Relaxed structures: Pmmn Ag3Sn(001) on P42/mnm ZnSb2O6(100)

3 cells of Ag3Sn(001) on 2 of ZnSb2O6(100), with [100] along [010]; the film is strained by +2.9% and −2.0% in the plane and −0.6% along its normal. The learned potential PET-MAD placed the film on the substrate, for up to three pairs of terminations. DFT then relaxed up to 6 Å on each side of the interface, with the rest of the substrate held and the rest of the film rigid, and the same atoms of each slab alone.

The interface (54 Ag, 96 O, 32 Sb, 18 Sn and 16 Zn atoms), relaxed in r2SCAN+rVV10:
216
Lattice="4.6675 0 0 0 18.598 0 0 0 48" pbc="T T F"
O 2.943 2.947 7.282
O 2.948 6.352 7.283
O 2.943 12.246 7.282
O 2.948 15.651 7.283
O 3.112 0 7.444
O 3.112 9.299 7.444
Zn 2.572 4.65 8.121
Zn 2.572 13.949 8.121
Sb 2.387 1.566 8.431
Sb 2.388 7.731 8.431
Sb 2.387 10.865 8.431
Sb 2.388 17.03 8.431
O 1.287 0 9.146
O 1.287 9.299 9.146
O 1.242 3.003 9.225
O 1.242 6.295 9.223
O 1.242 12.302 9.225
O 1.242 15.594 9.223
O 3.711 4.65 9.849
O 3.711 13.949 9.849
O 3.666 1.577 9.895
O 3.665 7.724 9.896
O 3.666 10.876 9.895
O 3.665 17.023 9.896
Sb 4.65 3.098 10.73
Sb 4.65 6.203 10.729
Sb 4.65 12.397 10.73
Sb 4.65 15.502 10.729
Zn 0.031 0.002 10.783
Zn 0.031 9.3 10.783
O 0.886 4.651 11.601
O 0.886 13.95 11.601
O 0.945 1.612 11.652
O 0.945 7.689 11.652
O 0.945 10.911 11.652
O 0.945 16.988 11.652
O 3.228 0.001 12.207
O 3.271 3.051 12.164
O 3.272 6.248 12.165
O 3.228 9.3 12.207
O 3.271 12.35 12.164
O 3.272 15.547 12.165
Sb 2.334 1.559 13.082
Zn 2.334 4.65 13.082
Sb 2.334 7.74 13.082
Sb 2.334 10.858 13.082
Zn 2.334 13.948 13.082
Sb 2.334 17.039 13.082
O 1.449 0 13.966
O 1.404 3.04 14.012
O 1.404 6.259 14.012
O 1.449 9.299 13.966
O 1.404 12.339 14.012
O 1.404 15.558 14.012
O 3.737 1.609 14.486
O 3.783 4.65 14.531
O 3.737 7.689 14.486
O 3.737 10.909 14.486
O 3.783 13.948 14.531
O 3.737 16.988 14.486
Zn 0 0 15.416
Sb 0 3.091 15.416
Sb 0 6.208 15.416
Zn 0 9.299 15.416
Sb 0 12.39 15.416
Sb 0 15.507 15.416
O 0.93 1.609 16.346
O 0.885 4.65 16.3
O 0.93 7.689 16.346
O 0.93 10.909 16.346
O 0.885 13.948 16.3
O 0.93 16.988 16.346
O 3.264 3.04 16.819
O 3.264 6.259 16.819
O 3.264 12.339 16.819
O 3.264 15.558 16.819
O 3.218 0 16.865
O 3.218 9.299 16.865
Sb 2.334 1.559 17.749
Zn 2.334 4.65 17.749
Sb 2.334 7.74 17.749
Sb 2.334 10.858 17.749
Zn 2.334 13.948 17.749
Sb 2.334 17.039 17.749
O 1.449 0 18.634
O 1.449 9.299 18.634
O 1.404 3.04 18.679
O 1.404 6.259 18.679
O 1.404 12.339 18.679
O 1.404 15.558 18.679
O 3.737 1.609 19.153
O 3.783 4.65 19.199
O 3.737 7.689 19.153
O 3.737 10.909 19.153
O 3.783 13.948 19.199
O 3.737 16.988 19.153
Zn 0 0 20.083
Sb 0 3.091 20.083
Sb 0 6.208 20.083
Zn 0 9.299 20.083
Sb 0 12.39 20.083
Sb 0 15.507 20.083
O 0.907 1.617 21.043
O 0.884 4.645 20.982
O 0.912 7.68 21.021
O 0.913 10.918 21.021
O 0.884 13.953 20.982
O 0.907 16.981 21.043
O 3.172 9.299 21.434
O 3.199 0 21.496
O 3.252 3.045 21.489
O 3.26 6.251 21.487
O 3.26 12.347 21.487
O 3.252 15.553 21.489
Sb 2.344 1.563 22.401
Sb 2.351 7.75 22.379
Sb 2.351 10.848 22.379
Sb 2.344 17.035 22.402
Zn 2.31 4.655 22.466
Zn 2.31 13.942 22.466
O 1.47 9.299 23.247
O 1.476 0 23.288
O 1.453 6.315 23.419
O 1.453 12.283 23.419
O 1.467 2.997 23.468
O 1.467 15.601 23.468
O 3.939 4.641 23.72
O 3.939 13.956 23.72
O 3.738 1.533 23.82
O 3.769 7.838 23.763
O 3.769 10.759 23.762
O 3.738 17.064 23.82
Zn 0.05 0 24.631
Sb 4.579 6.267 24.722
Zn 0.202 9.299 24.716
Sb 4.579 12.33 24.723
Sb 4.627 3.057 24.804
Sb 4.627 15.54 24.804
O 0.95 7.712 25.797
O 0.949 10.884 25.797
O 1.044 1.375 25.879
O 1.138 4.988 25.858
O 1.139 13.608 25.859
O 1.043 17.223 25.879
Sn 2.442 -0.001 26.6
Sn 2.504 6.351 26.763
Sn 2.504 12.243 26.764
Ag 2.544 3.117 27.124
Ag 2.544 15.478 27.125
Ag 2.475 9.297 27.252
Ag 0.104 1.556 28.014
Ag 0.09 4.598 27.982
Ag 0.076 7.832 28.019
Ag 0.076 10.762 28.02
Ag 0.09 13.996 27.981
Ag 0.104 17.038 28.015
Ag 2.433 4.644 29.547
Ag 2.433 13.943 29.544
Ag 2.442 1.517 29.576
Ag 2.425 7.666 29.602
Ag 2.425 10.92 29.606
Ag 2.442 17.07 29.579
Sn 0.115 3.091 30.434
Ag 0.11 6.165 30.426
Ag 0.11 12.425 30.426
Sn 0.115 15.498 30.434
Ag 0.121 18.594 30.43
Sn 0.115 9.294 30.468
Ag 2.465 3.096 32.205
Sn 2.464 6.195 32.193
Ag 2.465 9.295 32.205
Sn 2.464 12.394 32.193
Ag 2.465 15.494 32.205
Sn 2.464 18.593 32.193
Ag 0.13 1.54 33.027
Ag 0.132 4.65 33.03
Ag 0.13 7.74 33.027
Ag 0.132 10.849 33.03
Ag 0.13 13.939 33.027
Ag 0.132 17.049 33.03
Ag 2.465 1.55 34.725
Ag 2.464 4.64 34.725
Ag 2.465 7.749 34.725
Ag 2.464 10.84 34.725
Ag 2.465 13.949 34.725
Ag 2.464 17.039 34.725
Ag 0.131 6.195 35.549
Ag 0.131 12.395 35.549
Ag 0.131 18.594 35.549
Sn 0.131 3.095 35.56
Sn 0.131 9.295 35.56
Sn 0.131 15.494 35.56
Sn 2.464 6.194 37.319
Sn 2.464 12.393 37.319
Sn 2.464 18.593 37.319
Ag 2.463 3.095 37.352
Ag 2.463 9.294 37.352
Ag 2.463 15.493 37.352
Ag 0.132 1.58 38.131
Ag 0.133 4.608 38.131
Ag 0.132 7.779 38.131
Ag 0.133 10.807 38.131
Ag 0.132 13.979 38.131
Ag 0.133 17.007 38.131
Ag 2.466 1.592 39.892
Ag 2.467 4.598 39.893
Ag 2.466 7.791 39.892
Ag 2.467 10.798 39.893
Ag 2.466 13.99 39.892
Ag 2.467 16.997 39.893
Ag 0.132 6.194 40.494
Ag 0.132 12.394 40.494
Ag 0.132 18.593 40.494
Sn 0.13 3.099 40.756
Sn 0.13 9.298 40.756
Sn 0.13 15.497 40.756

The strained slab of Pmmn Ag3Sn(001) alone (54 Ag and 18 Sn atoms), relaxed in r2SCAN+rVV10:
72
Lattice="4.6675 0 0 0 18.598 0 0 0 26.88" pbc="T T F"
Sn 2.454 6.191 6.55
Sn 2.454 12.393 6.551
Sn 2.454 18.593 6.551
Ag 2.454 3.093 6.851
Ag 2.454 9.291 6.855
Ag 2.454 15.492 6.855
Ag 0.12 1.486 7.441
Ag 0.12 4.7 7.44
Ag 0.12 7.679 7.442
Ag 0.12 10.904 7.441
Ag 0.12 13.882 7.443
Ag 0.12 17.105 7.441
Ag 2.454 1.494 9.186
Ag 2.454 4.695 9.185
Ag 2.454 7.69 9.187
Ag 2.454 10.895 9.185
Ag 2.454 13.891 9.188
Ag 2.454 17.096 9.186
Sn 0.12 3.095 9.938
Sn 0.119 9.293 9.936
Sn 0.119 15.494 9.937
Ag 0.12 6.191 9.989
Ag 0.12 12.392 9.991
Ag 0.12 18.593 9.989
Ag 2.453 3.096 11.768
Sn 2.452 6.195 11.756
Ag 2.453 9.296 11.768
Sn 2.452 12.394 11.756
Ag 2.453 15.495 11.768
Sn 2.452 18.594 11.756
Ag 0.118 1.541 12.59
Ag 0.12 4.65 12.593
Ag 0.118 7.74 12.59
Ag 0.12 10.85 12.593
Ag 0.118 13.94 12.59
Ag 0.12 17.049 12.593
Ag 2.453 1.55 14.288
Ag 2.453 4.641 14.288
Ag 2.453 7.75 14.288
Ag 2.453 10.84 14.288
Ag 2.453 13.949 14.288
Ag 2.453 17.04 14.288
Sn 0.119 3.096 15.123
Ag 0.119 6.196 15.112
Sn 0.119 9.295 15.123
Ag 0.119 12.395 15.112
Sn 0.119 15.495 15.123
Ag 0.119 18.594 15.112
Ag 2.451 3.095 16.915
Sn 2.452 6.194 16.882
Ag 2.451 9.294 16.915
Sn 2.452 12.394 16.882
Ag 2.451 15.494 16.915
Sn 2.452 18.593 16.882
Ag 0.12 1.58 17.694
Ag 0.121 4.608 17.694
Ag 0.12 7.78 17.694
Ag 0.121 10.808 17.694
Ag 0.12 13.979 17.694
Ag 0.121 17.007 17.694
Ag 2.454 1.592 19.455
Ag 2.456 4.599 19.456
Ag 2.454 7.792 19.455
Ag 2.456 10.798 19.456
Ag 2.454 13.991 19.455
Ag 2.456 16.998 19.456
Ag 0.12 6.195 20.057
Ag 0.12 12.394 20.057
Ag 0.12 18.593 20.057
Sn 0.118 3.099 20.319
Sn 0.118 9.299 20.319
Sn 0.118 15.498 20.319
